Computed properties of ScIn2P2As (P-6m2)

The formula and the starting structure were drawn at random, so another structure may well be more stable.

How was it computed?
PBE+D3(BJ): plane-wave DFT (VASP), gave the structure

Computing times, on virtual CPUs of a shared server
Method | k-points | One run
PBE+D3(BJ) (VASP) | 10×10×4 | 3 min on 1 CPU
rSCAN (VASP) | 10×10×4 | 8.8 min on 1 CPU
One run is the wall time to compute the 6-atom cell from scratch, at fixed geometry with those k-points, plus any analysis of its bands, orbitals and charges, which differs between methods.

A machine-learned potential finds that this structure, once disturbed, distorts and gains at least 163 meV per atom. The density of states is a broadened average over interpolated bands, and can be 20% or more from the value at the Fermi level itself. The formation energy's elemental references include orthorhombic P.

What does the calculation predict?
Property | PBE+D3(BJ)
Formation energy (eV/atom) | −0.197
Volume per atom (Å³) | 27.16
Density of states at E_F (states/eV per atom) | 0.12

It has no band gap in PBE+D3(BJ).

Where are the atoms?
data_ScIn2P2As
_symmetry_space_group_name_H-M 'P-6m2'
_symmetry_Int_Tables_number 187
_cell_length_a 4.437
_cell_length_b 4.437
_cell_length_c 9.558
_cell_angle_alpha 90
_cell_angle_beta 90
_cell_angle_gamma 120
loop_
_atom_site_label
_atom_site_fract_x
_atom_site_fract_y
_atom_site_fract_z
P1 0.6667 0.3333 0.2047
Sc1 0.6667 0.3333 0.5
As1 0 0 0.5
In1 0 0 0.2067